Relaxed surfaces of Ni3O8 (R-3)

Miller indices refer to the conventional cell with roughly a = 6.6 Å, c = 8.0 Å. A slab's termination, or an adsorbate's site, needn't be the most stable one. Unless it was free, the lattice is the bulk crystal's, which may come from another functional.

A (10-11) slab (6 Ni and 16 O atoms, net moment 1.7 μB), relaxed in RPBE with the first 11 atoms held:
22
Lattice="4.7647 0 0 0.0584 4.7866 0 0 0 21.9967" pbc="T T F"
O 1.847 2.002 5.667
O 4.254 0.566 5.775
O 2.879 3.023 5.768
Ni 2.355 0.125 6.186
Ni 4.737 2.461 6.212
O 0.429 4.465 6.561
O 2.742 0.432 8.116
O 0.292 2.036 8.129
Ni 4.688 0.09 8.556
O 4.378 2.93 8.983
O 1.927 4.535 8.996
O 4.227 0.547 10.497
O 1.865 2.071 10.611
Ni 2.282 0.114 10.946
Ni 4.688 2.504 10.942
O 2.751 2.937 11.293
O 0.38 4.471 11.357
O 2.624 0.492 12.9
O 0.202 2.159 12.92
Ni 4.641 0.123 13.306
O 4.287 3.069 13.682
O 1.805 4.643 13.735

A (10-11) slab with H added as an adsorbate (1 H, 12 Ni and 32 O atoms, net moment 2.5 μB), relaxed in RPBE with the first 22 atoms held:
45
Lattice="-4.7063 4.7866 0 -4.8231 -4.7866 0 0 0 21.9967" pbc="T T F"
O -5.3 -1.709 5.815
O -7.78 -0.132 5.763
O -3.016 -0.132 5.763
O -5.241 3.078 5.815
Ni -4.947 -4.655 6.19
Ni -4.888 0.132 6.19
O -4.621 -2.619 6.578
O -6.905 0.502 6.6
O -2.141 0.502 6.6
O -4.563 2.167 6.578
O -9.206 -0.309 8.124
O -4.442 -0.309 8.124
O -6.839 -1.84 8.22
O -2.074 -1.84 8.22
Ni -4.897 -2.273 8.56
Ni -7.25 0.12 8.56
Ni -2.485 0.12 8.56
Ni -4.838 2.513 8.56
O -2.954 -2.707 8.9
O -2.896 2.08 8.9
O -5.351 -4.237 8.996
O -5.293 0.549 8.996
O -5.209 -1.839 10.503
O -7.635 -0.228 10.471
O -2.897 -0.209 10.499
O -5.163 2.942 10.494
Ni -4.892 -4.697 10.944
Ni -4.823 0.078 11.014
O -6.786 0.477 11.323
O -2.031 0.5 11.331
O -4.619 -2.742 11.376
O -4.548 2.065 11.399
O -9.199 -0.267 12.771
O -4.286 -0.438 12.864
O -6.98 -1.533 13.2
Ni -7.526 0.405 13.329
Ni -2.517 0.378 13.343
Ni -5.032 2.847 13.297
Ni -5.074 -2.215 13.375
H -5.167 0.477 13.658
O -3.157 2.319 13.69
O -1.865 -1.224 13.779
O -3.512 -2.883 13.928
O -5.833 1.175 13.988
O -5.857 -3.662 14.087

A (10-11) slab (12 Ni and 32 O atoms, net moment 3.1 μB), relaxed in RPBE with the first 22 atoms held:
44
Lattice="-4.7063 4.7866 0 -4.8231 -4.7866 0 0 0 21.9967" pbc="T T F"
O -5.3 -1.709 5.815
O -7.78 -0.132 5.763
O -3.016 -0.132 5.763
O -5.241 3.078 5.815
Ni -4.947 -4.655 6.19
Ni -4.888 0.132 6.19
O -4.621 -2.619 6.578
O -6.905 0.502 6.6
O -2.141 0.502 6.6
O -4.563 2.167 6.578
O -9.206 -0.309 8.124
O -4.442 -0.309 8.124
O -6.839 -1.84 8.22
O -2.074 -1.84 8.22
Ni -4.897 -2.273 8.56
Ni -7.25 0.12 8.56
Ni -2.485 0.12 8.56
Ni -4.838 2.513 8.56
O -2.954 -2.707 8.9
O -2.896 2.08 8.9
O -5.351 -4.237 8.996
O -5.293 0.549 8.996
O -5.205 -1.844 10.507
O -7.654 -0.224 10.473
O -2.884 -0.211 10.499
O -5.161 2.953 10.494
Ni -4.893 -4.694 10.952
Ni -4.819 0.074 11.032
O -6.798 0.493 11.317
O -2.019 0.499 11.331
O -4.607 -2.744 11.38
O -4.538 2.074 11.395
O -9.161 -0.312 12.766
O -4.301 -0.41 12.868
O -6.938 -1.593 13.156
Ni -5.05 2.77 13.241
Ni -7.432 0.414 13.279
Ni -5.051 -2.208 13.388
Ni -2.53 0.376 13.358
O -1.886 -1.274 13.741
O -3.1 2.284 13.689
O -5.778 1.114 13.83
O -3.47 -2.876 13.936
O -5.814 -3.706 14.062

A (10-11) slab with CO added as an adsorbate (1 C, 12 Ni and 33 O atoms, net moment 5.9 μB), relaxed in RPBE with the first 22 atoms held:
46
Lattice="-4.7063 4.7866 0 -4.8231 -4.7866 0 0 0 21.9967" pbc="T T F"
O -5.3 -1.709 5.815
O -7.78 -0.132 5.763
O -3.016 -0.132 5.763
O -5.241 3.078 5.815
Ni -4.947 -4.655 6.19
Ni -4.888 0.132 6.19
O -4.621 -2.619 6.578
O -6.905 0.502 6.6
O -2.141 0.502 6.6
O -4.563 2.167 6.578
O -9.206 -0.309 8.124
O -4.442 -0.309 8.124
O -6.839 -1.84 8.22
O -2.074 -1.84 8.22
Ni -4.897 -2.273 8.56
Ni -7.25 0.12 8.56
Ni -2.485 0.12 8.56
Ni -4.838 2.513 8.56
O -2.954 -2.707 8.9
O -2.896 2.08 8.9
O -5.351 -4.237 8.996
O -5.293 0.549 8.996
O -5.153 -1.913 10.512
O -7.699 -0.283 10.455
O -2.822 -0.198 10.478
O -5.17 2.982 10.506
Ni -4.914 -4.674 10.958
Ni -4.862 0.086 10.988
O -4.472 -2.8 11.302
O -1.966 0.519 11.252
O -6.826 0.317 11.388
O -4.487 2.1 11.398
O -4.452 4.388 12.879
O -4.531 0.016 12.957
Ni -5.114 2.615 13.095
Ni -7.347 0.059 13.309
O -5.542 0.855 13.591
O -6.202 -1.62 13.958
Ni -4.318 -1.542 13.972
O -2.04 1.974 14
O -2.492 -0.923 14.197
Ni -1.074 0.409 14.222
O -6.025 3.137 14.663
O -4.269 -3.278 14.91
C -7.931 0.686 15.047
O -7.398 0.293 16.049

A (10-11) slab with CO added as an adsorbate (1 C, 12 Ni and 33 O atoms, net moment 2.9 μB), relaxed in RPBE with the first 22 atoms held:
46
Lattice="-4.7063 4.7866 0 -4.8231 -4.7866 0 0 0 21.9967" pbc="T T F"
O -5.3 -1.709 5.815
O -7.78 -0.132 5.763
O -3.016 -0.132 5.763
O -5.241 3.078 5.815
Ni -4.947 -4.655 6.19
Ni -4.888 0.132 6.19
O -4.621 -2.619 6.578
O -6.905 0.502 6.6
O -2.141 0.502 6.6
O -4.563 2.167 6.578
O -9.206 -0.309 8.124
O -4.442 -0.309 8.124
O -6.839 -1.84 8.22
O -2.074 -1.84 8.22
Ni -4.897 -2.273 8.56
Ni -7.25 0.12 8.56
Ni -2.485 0.12 8.56
Ni -4.838 2.513 8.56
O -2.954 -2.707 8.9
O -2.896 2.08 8.9
O -5.351 -4.237 8.996
O -5.293 0.549 8.996
O -5.22 -1.924 10.463
O -7.649 -0.217 10.473
O -2.914 -0.23 10.514
O -5.125 2.997 10.516
Ni -4.887 -4.68 10.989
Ni -4.838 0.069 10.957
O -4.55 -2.787 11.296
O -6.791 0.51 11.29
O -2.07 0.46 11.431
O -4.542 2.104 11.443
O -9.151 -0.373 12.793
O -4.389 -0.267 12.786
Ni -5.183 2.736 13.134
Ni -7.339 0.433 13.278
Ni -2.672 0.354 13.29
Ni -5.088 -1.806 13.515
O -6.736 -1.217 13.589
O -3.301 -2.507 13.753
O -2.25 -1.513 13.756
O -5.754 1.196 13.81
O -5.98 -3.487 14.177
O -3.089 0.848 15.076
C -1.933 1.435 15.323
O -6.385 -2.805 16.338

A (10-11) slab (12 Ni and 32 O atoms, net moment 7.3 μB), relaxed in RPBE with the first 22 atoms held:
44
Lattice="-4.7063 4.7866 0 -4.8231 -4.7866 0 0 0 21.9967" pbc="T T F"
O -5.3 -1.709 5.815
O -7.78 -0.132 5.763
O -3.016 -0.132 5.763
O -5.241 3.078 5.815
Ni -4.947 -4.655 6.19
Ni -4.888 0.132 6.19
O -4.621 -2.619 6.578
O -6.905 0.502 6.6
O -2.141 0.502 6.6
O -4.563 2.167 6.578
O -9.206 -0.309 8.124
O -4.442 -0.309 8.124
O -6.839 -1.84 8.22
O -2.074 -1.84 8.22
Ni -4.897 -2.273 8.56
Ni -7.25 0.12 8.56
Ni -2.485 0.12 8.56
Ni -4.838 2.513 8.56
O -2.954 -2.707 8.9
O -2.896 2.08 8.9
O -5.351 -4.237 8.996
O -5.293 0.549 8.996
O -5.136 -1.916 10.488
O -7.737 -0.3 10.469
O -2.836 -0.185 10.487
O -5.199 2.981 10.51
Ni -4.83 0.091 11.021
Ni -0.129 0.117 10.954
O -4.474 -2.815 11.269
O -1.979 0.546 11.262
O -4.532 2.11 11.427
O -6.809 0.084 11.462
O -4.444 4.454 12.859
O -4.603 0.027 13.051
Ni -7.464 0.485 13.139
Ni -5.048 2.672 13.16
O -5.594 0.926 13.635
Ni -5.374 -4.002 14.198
O -3.736 -3.137 14.235
Ni -3.908 -1.268 14.341
O -1.968 -0.531 14.454
O -5.838 3.152 14.727
O -6.153 -2.734 15.221
O -5.599 -1.517 15.162

A (10-11) slab with H added as an adsorbate (1 H, 12 Ni and 32 O atoms, net moment 3.3 μB), relaxed in RPBE with the first 22 atoms held:
45
Lattice="-4.7063 4.7866 0 -4.8231 -4.7866 0 0 0 21.9967" pbc="T T F"
O -2.976 -2.785 5.667
O -2.917 2.002 5.667
O -5.334 -4.221 5.775
O -6.709 -1.763 5.768
O -1.944 -1.763 5.768
O -5.275 0.566 5.775
Ni -4.85 -2.325 6.212
Ni -7.174 0.125 6.186
Ni -2.41 0.125 6.186
Ni -4.792 2.461 6.212
O -9.159 -0.321 6.561
O -4.394 -0.321 6.561
O -4.532 -2.75 8.129
O -6.787 0.432 8.116
O -2.022 0.432 8.116
O -4.473 2.036 8.129
Ni -4.9 -4.697 8.556
Ni -4.842 0.09 8.556
O -5.21 -1.856 8.983
O -7.661 -0.251 8.996
O -2.896 -0.251 8.996
O -5.152 2.93 8.983
O -5.296 0.539 10.481
O -0.537 0.54 10.524
O -2.967 -2.716 10.623
O -2.88 2.065 10.606
Ni -4.9 -2.274 10.934
Ni -2.487 0.107 10.94
Ni -7.237 0.111 10.97
Ni -4.841 2.5 10.955
O -6.824 -1.858 11.297
O -2.089 -1.837 11.298
O -4.436 -0.326 11.322
O -4.386 4.461 11.404
O -4.628 -2.586 12.908
O -2.16 0.436 12.889
O -6.823 0.504 12.924
O -4.526 1.932 12.896
Ni -4.921 -4.548 13.29
Ni -4.891 0.084 13.329
O -5.334 -1.705 13.701
O -3.031 -0.249 13.709
O -7.744 -0.019 13.816
O -4.828 2.908 13.986
H -3.914 2.969 14.347

A (10-11) slab (12 Ni and 32 O atoms, net moment 3.4 μB), relaxed in RPBE with the first 22 atoms held:
44
Lattice="-4.7063 4.7866 0 -4.8231 -4.7866 0 0 0 21.9967" pbc="T T F"
O -2.976 -2.785 5.667
O -2.917 2.002 5.667
O -5.334 -4.221 5.775
O -6.709 -1.763 5.768
O -1.944 -1.763 5.768
O -5.275 0.566 5.775
Ni -4.85 -2.325 6.212
Ni -7.174 0.125 6.186
Ni -2.41 0.125 6.186
Ni -4.792 2.461 6.212
O -9.159 -0.321 6.561
O -4.394 -0.321 6.561
O -4.532 -2.75 8.129
O -6.787 0.432 8.116
O -2.022 0.432 8.116
O -4.473 2.036 8.129
Ni -4.9 -4.697 8.556
Ni -4.842 0.09 8.556
O -5.21 -1.856 8.983
O -7.661 -0.251 8.996
O -2.896 -0.251 8.996
O -5.152 2.93 8.983
O -5.361 -4.236 10.499
O -5.303 0.546 10.497
O -2.96 -2.715 10.612
O -2.903 2.072 10.613
Ni -4.901 -2.282 10.943
Ni -7.249 0.114 10.947
Ni -2.484 0.115 10.946
Ni -4.844 2.506 10.943
O -6.839 -1.848 11.294
O -2.074 -1.849 11.294
O -9.209 -0.311 11.359
O -4.445 -0.316 11.357
O -4.622 -2.63 12.925
O -6.911 0.49 12.899
O -2.14 0.491 12.901
O -4.568 2.161 12.92
Ni -4.892 0.122 13.304
Ni -0.128 0.125 13.306
O -5.302 -1.722 13.688
O -7.789 -0.147 13.732
O -3.015 -0.146 13.735
O -5.245 3.073 13.683

A (10-11) slab with C added as an adsorbate (1 C, 12 Ni and 32 O atoms, net moment 4.4 μB), relaxed in RPBE with the first 22 atoms held:
45
Lattice="-4.7063 4.7866 0 -4.8231 -4.7866 0 0 0 21.9967" pbc="T T F"
O -2.976 -2.785 5.667
O -2.917 2.002 5.667
O -5.334 -4.221 5.775
O -6.709 -1.763 5.768
O -1.944 -1.763 5.768
O -5.275 0.566 5.775
Ni -4.85 -2.325 6.212
Ni -7.174 0.125 6.186
Ni -2.41 0.125 6.186
Ni -4.792 2.461 6.212
O -9.159 -0.321 6.561
O -4.394 -0.321 6.561
O -4.532 -2.75 8.129
O -6.787 0.432 8.116
O -2.022 0.432 8.116
O -4.473 2.036 8.129
Ni -4.9 -4.697 8.556
Ni -4.842 0.09 8.556
O -5.21 -1.856 8.983
O -7.661 -0.251 8.996
O -2.896 -0.251 8.996
O -5.152 2.93 8.983
O -5.331 -4.23 10.524
O -5.313 0.547 10.533
O -2.969 -2.724 10.662
O -2.901 2.066 10.688
Ni -7.247 0.108 10.886
Ni -4.889 -2.271 10.977
Ni -2.464 0.108 10.953
Ni -4.833 2.491 10.975
O -6.827 -1.812 11.327
O -2.072 -1.831 11.313
O -9.153 -0.318 11.396
O -4.442 -0.326 11.4
O -2.023 0.491 12.901
O -4.598 -2.626 12.956
O -4.85 1.984 13.004
Ni -0.167 0.033 13.299
Ni -4.565 0.106 13.418
O -5.136 -1.629 13.749
O -2.795 -0.164 13.85
O -4.547 3.052 13.875
O -7.14 1.044 15.758
C -7.075 2.022 16.408
O -2.307 -1.796 17.067

A (10-11) slab with C added as an adsorbate (1 C, 12 Ni and 32 O atoms, net moment 2.2 μB), relaxed in RPBE with the first 22 atoms held:
45
Lattice="-4.7063 4.7866 0 -4.8231 -4.7866 0 0 0 21.9967" pbc="T T F"
O -2.976 -2.785 5.667
O -2.917 2.002 5.667
O -5.334 -4.221 5.775
O -6.709 -1.763 5.768
O -1.944 -1.763 5.768
O -5.275 0.566 5.775
Ni -4.85 -2.325 6.212
Ni -7.174 0.125 6.186
Ni -2.41 0.125 6.186
Ni -4.792 2.461 6.212
O -9.159 -0.321 6.561
O -4.394 -0.321 6.561
O -4.532 -2.75 8.129
O -6.787 0.432 8.116
O -2.022 0.432 8.116
O -4.473 2.036 8.129
Ni -4.9 -4.697 8.556
Ni -4.842 0.09 8.556
O -5.21 -1.856 8.983
O -7.661 -0.251 8.996
O -2.896 -0.251 8.996
O -5.152 2.93 8.983
O -5.344 -4.228 10.515
O -5.304 0.52 10.534
O -2.896 2.019 10.638
O -2.984 -2.743 10.737
Ni -4.909 -2.276 10.874
Ni -4.843 2.503 10.934
Ni -7.239 0.101 10.974
Ni -2.466 0.088 10.978
O -6.811 -1.902 11.294
O -2.05 -1.847 11.344
O -4.461 -0.371 11.433
O -9.174 -0.3 11.394
O -2.005 0.432 12.939
O -4.529 2.173 12.887
O -6.832 0.155 12.954
Ni -4.792 0.298 13.317
Ni -0.085 -0.036 13.36
O -5.253 2.974 13.742
O -2.976 -0.033 13.836
O -7.899 0.512 13.786
O -5.731 -1.794 15.706
C -6.732 -1.904 16.315
O -2.9 2.77 16.931

A (10-11) slab with C added as an adsorbate (1 C, 12 Ni and 32 O atoms, net moment 2.8 μB), relaxed in RPBE with the first 22 atoms held:
45
Lattice="-4.7063 4.7866 0 -4.8231 -4.7866 0 0 0 21.9967" pbc="T T F"
O -2.976 -2.785 5.667
O -2.917 2.002 5.667
O -5.334 -4.221 5.775
O -6.709 -1.763 5.768
O -1.944 -1.763 5.768
O -5.275 0.566 5.775
Ni -4.85 -2.325 6.212
Ni -7.174 0.125 6.186
Ni -2.41 0.125 6.186
Ni -4.792 2.461 6.212
O -9.159 -0.321 6.561
O -4.394 -0.321 6.561
O -4.532 -2.75 8.129
O -6.787 0.432 8.116
O -2.022 0.432 8.116
O -4.473 2.036 8.129
Ni -4.9 -4.697 8.556
Ni -4.842 0.09 8.556
O -5.21 -1.856 8.983
O -7.661 -0.251 8.996
O -2.896 -0.251 8.996
O -5.152 2.93 8.983
O -5.364 -4.232 10.55
O -5.272 0.552 10.512
O -2.957 -2.718 10.691
O -2.918 2.065 10.656
Ni -7.223 0.112 10.948
Ni -2.478 0.104 10.887
Ni -4.895 -2.286 10.973
Ni -4.832 2.513 10.986
O -6.845 -1.829 11.303
O -2.055 -1.814 11.333
O -9.18 -0.299 11.415
O -4.39 -0.32 11.389
O -6.801 0.463 12.898
O -4.547 2.127 12.946
O -4.939 -2.756 13.013
Ni -4.902 0.104 13.285
Ni -9.362 0.091 13.415
O -5.15 3.094 13.749
O -7.577 -0.237 13.791
O -4.638 -1.693 13.867
O -2.483 -0.39 16.101
C -2.469 -1.511 16.457
O -7.16 2.162 16.825

A (10-11) slab with C added as an adsorbate (1 C, 12 Ni and 32 O atoms, net moment 3.7 μB), relaxed in RPBE with the first 22 atoms held:
45
Lattice="-4.7063 4.7866 0 -4.8231 -4.7866 0 0 0 21.9967" pbc="T T F"
O -5.3 -1.709 5.815
O -7.78 -0.132 5.763
O -3.016 -0.132 5.763
O -5.241 3.078 5.815
Ni -4.947 -4.655 6.19
Ni -4.888 0.132 6.19
O -4.621 -2.619 6.578
O -6.905 0.502 6.6
O -2.141 0.502 6.6
O -4.563 2.167 6.578
O -9.206 -0.309 8.124
O -4.442 -0.309 8.124
O -6.839 -1.84 8.22
O -2.074 -1.84 8.22
Ni -4.897 -2.273 8.56
Ni -7.25 0.12 8.56
Ni -2.485 0.12 8.56
Ni -4.838 2.513 8.56
O -2.954 -2.707 8.9
O -2.896 2.08 8.9
O -5.351 -4.237 8.996
O -5.293 0.549 8.996
O -2.924 -0.202 10.409
O -5.197 -1.936 10.492
O -7.679 -0.228 10.573
O -5.148 2.959 10.567
Ni -4.802 0.053 11.037
Ni -0.102 0.092 10.958
O -4.535 -2.834 11.28
O -2.044 0.507 11.285
O -6.823 0.529 11.394
O -4.506 2.109 11.51
O -3.983 -0.486 12.772
Ni -2.156 -0.434 12.886
O -4.9 4.443 12.892
Ni -5.126 2.616 13.305
O -6.701 -1.289 13.43
Ni -7.359 0.602 13.381
Ni -4.842 -1.706 13.787
O -5.691 1.073 13.885
O -3.235 -2.504 14.255
C -7.076 -2.18 14.383
O -2.198 -1.491 14.397
O -3.434 2.368 14.681
O -6.007 -2.748 14.876

A (10-11) slab with O added as an adsorbate (12 Ni and 33 O atoms, net moment 5.9 μB), relaxed in RPBE with the first 22 atoms held:
45
Lattice="-4.7063 4.7866 0 -4.8231 -4.7866 0 0 0 21.9967" pbc="T T F"
O -5.3 -1.709 5.815
O -7.78 -0.132 5.763
O -3.016 -0.132 5.763
O -5.241 3.078 5.815
Ni -4.947 -4.655 6.19
Ni -4.888 0.132 6.19
O -4.621 -2.619 6.578
O -6.905 0.502 6.6
O -2.141 0.502 6.6
O -4.563 2.167 6.578
O -9.206 -0.309 8.124
O -4.442 -0.309 8.124
O -6.839 -1.84 8.22
O -2.074 -1.84 8.22
Ni -4.897 -2.273 8.56
Ni -7.25 0.12 8.56
Ni -2.485 0.12 8.56
Ni -4.838 2.513 8.56
O -2.954 -2.707 8.9
O -2.896 2.08 8.9
O -5.351 -4.237 8.996
O -5.293 0.549 8.996
O -5.155 -1.916 10.485
O -7.716 -0.293 10.47
O -2.824 -0.203 10.477
O -5.178 2.976 10.521
Ni -4.912 -4.679 10.926
Ni -4.85 0.087 10.976
O -4.467 -2.806 11.253
O -1.963 0.504 11.263
O -6.846 0.307 11.419
O -4.528 2.105 11.447
O -9.23 -0.272 12.746
O -4.777 -0.102 13.16
Ni -7.541 0.446 13.195
Ni -5.035 2.774 13.18
O -5.683 0.951 13.72
O -6.595 -2.083 14.009
O -2.771 1.778 14.065
O -4.072 -0.773 14.179
O -6.192 3.302 14.384
Ni -2.196 0.094 14.624
O -8.09 1.31 14.611
Ni -4.949 -2.625 14.65
O -0.958 0.898 15.563

A (10-11) slab with O added as an adsorbate (12 Ni and 33 O atoms, net moment 3.3 μB), relaxed in RPBE with the first 22 atoms held:
45
Lattice="-4.7063 4.7866 0 -4.8231 -4.7866 0 0 0 21.9967" pbc="T T F"
O -5.3 -1.709 5.815
O -7.78 -0.132 5.763
O -3.016 -0.132 5.763
O -5.241 3.078 5.815
Ni -4.947 -4.655 6.19
Ni -4.888 0.132 6.19
O -4.621 -2.619 6.578
O -6.905 0.502 6.6
O -2.141 0.502 6.6
O -4.563 2.167 6.578
O -9.206 -0.309 8.124
O -4.442 -0.309 8.124
O -6.839 -1.84 8.22
O -2.074 -1.84 8.22
Ni -4.897 -2.273 8.56
Ni -7.25 0.12 8.56
Ni -2.485 0.12 8.56
Ni -4.838 2.513 8.56
O -2.954 -2.707 8.9
O -2.896 2.08 8.9
O -5.351 -4.237 8.996
O -5.293 0.549 8.996
O -7.662 -0.249 10.442
O -2.847 -0.234 10.485
O -5.168 2.932 10.483
O -5.195 -1.824 10.556
Ni -0.088 0.071 10.935
Ni -4.824 0.095 11.019
O -6.804 0.422 11.322
O -1.973 0.424 11.307
O -4.572 -2.72 11.435
O -4.477 2.054 11.362
O -4.42 4.384 12.717
O -4.496 -0.055 13.086
O -6.886 -1.718 13.215
Ni -7.482 0.156 13.207
Ni -4.933 2.647 13.156
Ni -5.133 -2.591 13.443
O -5.493 0.819 13.656
O -3.464 -3.131 13.796
O -3.104 2.335 13.919
Ni -2.589 0.55 14.04
O -5.83 -3.674 14.642
O -2.211 -1.127 14.608
O -5.697 3.208 14.822

A (10-11) slab (12 Ni and 32 O atoms, net moment 3.9 μB), relaxed in RPBE with the first 22 atoms held:
44
Lattice="-4.7063 4.7866 0 -4.8231 -4.7866 0 0 0 21.9967" pbc="T T F"
O -5.3 -1.709 5.815
O -7.78 -0.132 5.763
O -3.016 -0.132 5.763
O -5.241 3.078 5.815
Ni -4.947 -4.655 6.19
Ni -4.888 0.132 6.19
O -4.621 -2.619 6.578
O -6.905 0.502 6.6
O -2.141 0.502 6.6
O -4.563 2.167 6.578
O -9.206 -0.309 8.124
O -4.442 -0.309 8.124
O -6.839 -1.84 8.22
O -2.074 -1.84 8.22
Ni -4.897 -2.273 8.56
Ni -7.25 0.12 8.56
Ni -2.485 0.12 8.56
Ni -4.838 2.513 8.56
O -2.954 -2.707 8.9
O -2.896 2.08 8.9
O -5.351 -4.237 8.996
O -5.293 0.549 8.996
O -5.163 -1.913 10.494
O -7.67 -0.272 10.474
O -2.817 -0.194 10.477
O -5.171 2.962 10.509
Ni -4.901 -4.697 10.89
Ni -4.827 0.073 11.086
O -4.494 -2.835 11.24
O -1.944 0.504 11.248
O -6.85 0.398 11.409
O -4.547 2.104 11.454
O -9.179 -0.33 12.66
O -2.336 -2.249 13.046
O -4.299 -0.061 13.101
Ni -7.776 0.848 13.119
Ni -5.101 2.75 13.16
O -5.076 0.837 13.777
Ni -2.638 -0.735 14.061
O -8.237 0.75 14.823
O -5.695 3.513 14.823
O -2.815 0.666 15.207
Ni -5.038 -4.53 15.424
O -1.772 0.879 16.034

A (10-11) slab with N added as an adsorbate (1 N, 12 Ni and 32 O atoms, net moment 3.9 μB), relaxed in RPBE with the first 22 atoms held:
45
Lattice="-4.7063 4.7866 0 -4.8231 -4.7866 0 0 0 21.9967" pbc="T T F"
O -2.976 -2.785 5.667
O -2.917 2.002 5.667
O -5.334 -4.221 5.775
O -6.709 -1.763 5.768
O -1.944 -1.763 5.768
O -5.275 0.566 5.775
Ni -4.85 -2.325 6.212
Ni -7.174 0.125 6.186
Ni -2.41 0.125 6.186
Ni -4.792 2.461 6.212
O -9.159 -0.321 6.561
O -4.394 -0.321 6.561
O -4.532 -2.75 8.129
O -6.787 0.432 8.116
O -2.022 0.432 8.116
O -4.473 2.036 8.129
Ni -4.9 -4.697 8.556
Ni -4.842 0.09 8.556
O -5.21 -1.856 8.983
O -7.661 -0.251 8.996
O -2.896 -0.251 8.996
O -5.152 2.93 8.983
O -0.601 0.505 10.491
O -5.286 0.585 10.485
O -3.083 -2.816 10.71
O -2.854 2.12 10.655
Ni -4.863 -2.329 10.939
Ni -7.315 0.178 10.924
Ni -2.514 0.157 10.937
Ni -4.787 2.511 10.893
O -6.777 -1.769 11.296
O -4.422 -0.303 11.348
O -4.447 4.416 11.35
O -5.121 2.159 12.789
O -2.065 -0.085 12.887
O -6.933 0.497 12.872
O -4.645 -2.712 12.97
Ni -4.938 0.173 13.222
Ni -0.105 0.079 13.338
O -5.195 -1.736 13.788
O -7.768 -0.119 13.754
O -3.039 0.336 13.817
O -4.693 3.004 13.774
O -2.728 -2.118 14.915
N -3.465 -1.281 15.132

A (10-11) slab with N added as an adsorbate (1 N, 12 Ni and 32 O atoms, net moment 1.2 μB), relaxed in RPBE with the first 22 atoms held:
45
Lattice="-4.7063 4.7866 0 -4.8231 -4.7866 0 0 0 21.9967" pbc="T T F"
O -2.976 -2.785 5.667
O -2.917 2.002 5.667
O -5.334 -4.221 5.775
O -6.709 -1.763 5.768
O -1.944 -1.763 5.768
O -5.275 0.566 5.775
Ni -4.85 -2.325 6.212
Ni -7.174 0.125 6.186
Ni -2.41 0.125 6.186
Ni -4.792 2.461 6.212
O -9.159 -0.321 6.561
O -4.394 -0.321 6.561
O -4.532 -2.75 8.129
O -6.787 0.432 8.116
O -2.022 0.432 8.116
O -4.473 2.036 8.129
Ni -4.9 -4.697 8.556
Ni -4.842 0.09 8.556
O -5.21 -1.856 8.983
O -7.661 -0.251 8.996
O -2.896 -0.251 8.996
O -5.152 2.93 8.983
O -5.265 0.517 10.535
O -0.53 0.53 10.574
O -2.947 -2.789 10.712
O -2.929 2.033 10.831
Ni -7.238 0.063 10.901
Ni -4.838 2.504 10.891
Ni -4.884 -2.262 10.988
Ni -2.497 0.076 11.028
O -2.01 -1.908 11.322
O -6.818 -1.809 11.384
O -9.176 -0.345 11.424
O -4.41 -0.34 11.363
O -4.597 -2.673 13.016
O -2.122 0.213 13.016
Ni -4.978 -4.547 13.418
O -2.672 -0.841 13.731
O -5.175 -1.804 13.911
Ni -4.219 -0.45 14.642
O -8.907 -0.455 14.7
O -3.46 0.962 15.496
O -5.71 -0.068 15.782
O -4.403 1.517 16.474
N -5.554 0.911 16.551

A (10-11) slab with N added as an adsorbate (1 N, 12 Ni and 32 O atoms, net moment 1.9 μB), relaxed in RPBE with the first 22 atoms held:
45
Lattice="-4.7063 4.7866 0 -4.8231 -4.7866 0 0 0 21.9967" pbc="T T F"
O -5.3 -1.709 5.815
O -7.78 -0.132 5.763
O -3.016 -0.132 5.763
O -5.241 3.078 5.815
Ni -4.947 -4.655 6.19
Ni -4.888 0.132 6.19
O -4.621 -2.619 6.578
O -6.905 0.502 6.6
O -2.141 0.502 6.6
O -4.563 2.167 6.578
O -9.206 -0.309 8.124
O -4.442 -0.309 8.124
O -6.839 -1.84 8.22
O -2.074 -1.84 8.22
Ni -4.897 -2.273 8.56
Ni -7.25 0.12 8.56
Ni -2.485 0.12 8.56
Ni -4.838 2.513 8.56
O -2.954 -2.707 8.9
O -2.896 2.08 8.9
O -5.351 -4.237 8.996
O -5.293 0.549 8.996
O -7.701 -0.199 10.442
O -5.219 -1.801 10.549
O -2.908 -0.307 10.493
O -5.145 2.896 10.504
Ni -4.835 0.103 10.944
Ni -0.047 0.017 10.999
O -6.865 0.51 11.348
O -2.017 0.294 11.421
O -4.426 1.997 11.358
O -4.593 -2.65 11.511
O -4.155 4.217 12.761
O -4.493 -0.192 12.933
Ni -7.219 -0.17 13.05
Ni -5.356 -2.077 13.187
Ni -2.605 0.713 13.185
Ni -4.865 2.525 13.206
O -5.542 0.7 13.594
O -5.791 -3.686 13.654
O -6.945 -1.57 14.329
O -3.092 2.162 14.308
O -2.815 -2.344 14.617
O -5.49 3.136 14.976
N -1.986 -1.833 15.367

A (10-11) slab (9 Ni and 24 O atoms, net moment 3.4 μB), relaxed in r2SCAN with the first 11 atoms held:
33
Lattice="4.645 0 0 0.0588 4.6597 0 0 0 26.4509" pbc="T T F"
O 4.116 0.552 11.634
O 1.811 2.04 11.714
Ni 2.212 0.135 12.063
Ni 4.563 2.465 12.063
O 2.671 2.89 12.412
O 0.366 4.379 12.491
O 2.614 0.514 13.953
O 0.239 2.06 13.968
Ni 4.506 0.169 14.385
O 4.187 2.938 14.801
O 1.813 4.484 14.817
O 1.806 1.96 6.928
O 4.155 0.565 7.012
O 2.821 2.969 7.084
Ni 2.297 0.148 7.442
Ni 4.638 2.417 7.456
O 0.437 4.363 7.801
O 2.683 0.464 9.331
O 0.295 1.996 9.328
Ni 4.574 0.101 9.732
O 4.243 2.884 10.159
O 1.87 4.417 10.178
O 4.053 0.621 16.281
O 1.75 2.1 16.368
Ni 2.156 0.2 16.706
Ni 4.503 2.528 16.699
O 2.618 2.952 17.073
O 0.304 4.439 17.129
O 2.527 0.566 18.615
O 0.146 2.159 18.638
Ni 4.463 0.214 19.004
O 4.123 3.034 19.419
O 1.728 4.588 19.448
